Relaxed structures: Fm-3m NaBr(110) on Immm RbO(011)

3 cells of NaBr(110) on 4 of RbO(011), with [1-10] along [100]; the film is strained by +4.2% and −0.6% in the plane and −0.6% along its normal. The learned potential PET-MAD placed the film on the substrate, for up to three pairs of terminations. DFT then relaxed up to 6 Å on each side of the interface, with the rest of the substrate held and the rest of the film rigid, and the same atoms of each slab alone.

The interface (27 Br, 27 Na, 32 O and 32 Rb atoms), relaxed in r2SCAN+rVV10:
118
Lattice="4.14 0 0 0 18.4134 0 0 0 50.4" pbc="T T F"
Rb 4.127 1.628 7.396
Rb 2.057 6.231 7.396
Rb 4.127 10.835 7.396
Rb 2.057 15.438 7.396
O 4.124 4.455 7.951
O 2.054 9.058 7.951
O 4.124 13.662 7.951
O 2.054 18.265 7.951
O 2.053 0.84 9.1
O 4.123 5.443 9.1
O 2.053 10.047 9.1
O 4.123 14.65 9.1
Rb 2.058 3.648 9.641
Rb 4.128 8.251 9.641
Rb 2.058 12.854 9.641
Rb 4.128 17.458 9.641
Rb 2.07 0.906 11.963
Rb 0 5.509 11.963
Rb 2.07 10.112 11.963
Rb 0 14.716 11.963
O 2.07 3.704 12.499
O 0 8.307 12.499
O 2.07 12.911 12.499
O 0 17.514 12.499
O 0 0.08 13.655
O 2.07 4.683 13.655
O 0 9.287 13.655
O 2.07 13.89 13.655
Rb 0 2.878 14.192
Rb 2.07 7.481 14.192
Rb 0 12.085 14.192
Rb 2.07 16.688 14.192
Rb 0 0.149 16.504
Rb 2.07 4.752 16.504
Rb 0 9.356 16.504
Rb 2.07 13.959 16.504
O 0 2.947 17.04
O 2.07 7.55 17.04
O 0 12.154 17.04
O 2.07 16.757 17.04
O 0 3.926 18.196
O 2.07 8.53 18.196
O 0 13.133 18.196
O 2.07 17.736 18.196
Rb 2.07 2.183 18.73
Rb 2.07 11.333 18.724
Rb 0 15.922 18.71
Rb 0.006 6.689 18.817
Rb 0.008 13.175 20.974
Rb 2.114 8.7 21.054
Rb 2.079 17.85 21.067
O 0.011 15.949 21.45
O 2.078 11.37 21.646
O 0.052 6.834 21.699
Rb 0.012 3.581 22.027
O 2.076 1.855 22.51
O 2.078 12.51 22.622
O 0.011 16.902 22.595
O 0.051 7.91 22.762
Rb 2.082 15.185 23.164
Rb 2.124 6.221 23.324
Rb 0.007 10.771 23.413
O 2.076 2.76 23.711
Rb 4.134 0.609 24.021
Na 2.025 2.85 25.915
Br 2.011 17.009 26.25
Br 1.996 11.281 26.409
Br 1.946 5.588 26.548
Na 1.96 8.422 26.649
Na 1.983 14.184 26.681
Br 4.068 2.173 28.044
Na 4.071 17.453 28.226
Na 4.027 5.237 28.48
Na 4.056 11.314 28.488
Br 4.035 8.345 28.575
Br 4.054 14.297 28.565
Na 1.982 2.104 30.364
Br 1.985 17.503 30.438
Br 1.968 5.162 30.542
Na 1.971 8.278 30.603
Br 1.979 11.336 30.567
Na 1.979 14.428 30.593
Br 4.046 2.128 32.596
Na 4.046 5.197 32.596
Br 4.046 8.266 32.596
Na 4.046 11.335 32.596
Br 4.046 14.403 32.596
Na 4.046 17.472 32.596
Na 1.976 2.128 34.666
Br 1.976 5.197 34.666
Na 1.976 8.266 34.666
Br 1.976 11.335 34.666
Na 1.976 14.403 34.666
Br 1.976 17.472 34.666
Br 4.046 2.128 36.737
Na 4.046 5.197 36.737
Br 4.046 8.266 36.737
Na 4.046 11.335 36.737
Br 4.046 14.403 36.737
Na 4.046 17.472 36.737
Na 1.974 2.127 38.778
Br 1.976 5.195 38.824
Na 1.974 8.265 38.778
Br 1.976 11.333 38.824
Na 1.974 14.402 38.778
Br 1.976 17.471 38.824
Br 4.045 2.125 40.858
Br 4.045 8.263 40.858
Br 4.045 14.401 40.858
Na 4.052 5.198 40.974
Na 4.052 11.336 40.974
Na 4.052 17.474 40.974
Na 1.973 2.13 42.774
Na 1.973 8.268 42.774
Na 1.973 14.406 42.774
Br 1.982 5.193 42.979
Br 1.982 11.331 42.979
Br 1.982 17.469 42.979

The strained slab of Fm-3m NaBr(110) alone (27 Br and 27 Na atoms), relaxed in r2SCAN+rVV10:
54
Lattice="4.14 0 0 0 18.4134 0 0 0 30.24" pbc="T T F"
Br 1.973 5.191 6.809
Br 1.973 11.329 6.809
Br 1.973 17.466 6.809
Na 1.966 2.125 7.011
Na 1.966 8.262 7.011
Na 1.966 14.4 7.011
Na 4.043 5.192 8.812
Na 4.043 11.33 8.812
Na 4.043 17.468 8.812
Br 4.038 2.124 8.928
Br 4.038 8.262 8.928
Br 4.038 14.399 8.928
Na 1.969 2.124 11.005
Br 1.971 5.193 10.964
Na 1.969 8.262 11.005
Br 1.971 11.331 10.964
Na 1.969 14.4 11.005
Br 1.971 17.469 10.964
Br 4.04 2.126 13.048
Na 4.04 5.195 13.048
Br 4.04 8.264 13.048
Na 4.04 11.333 13.048
Br 4.04 14.402 13.048
Na 4.04 17.47 13.048
Na 1.97 2.126 15.119
Br 1.97 5.195 15.119
Na 1.97 8.264 15.119
Br 1.97 11.333 15.119
Na 1.97 14.402 15.119
Br 1.97 17.47 15.119
Br 4.04 2.126 17.19
Na 4.04 5.195 17.19
Br 4.04 8.264 17.19
Na 4.04 11.333 17.19
Br 4.04 14.402 17.19
Na 4.04 17.47 17.19
Na 1.968 2.125 19.231
Na 1.968 8.263 19.231
Na 1.968 14.401 19.231
Br 1.97 5.194 19.276
Br 1.97 11.331 19.276
Br 1.97 17.469 19.276
Br 4.04 2.123 21.311
Br 4.04 8.261 21.311
Br 4.04 14.399 21.311
Na 4.046 5.196 21.427
Na 4.046 11.334 21.427
Na 4.046 17.472 21.427
Na 1.967 2.128 23.226
Na 1.967 8.266 23.226
Na 1.967 14.404 23.226
Br 1.976 5.191 23.431
Br 1.976 11.329 23.431
Br 1.976 17.467 23.431
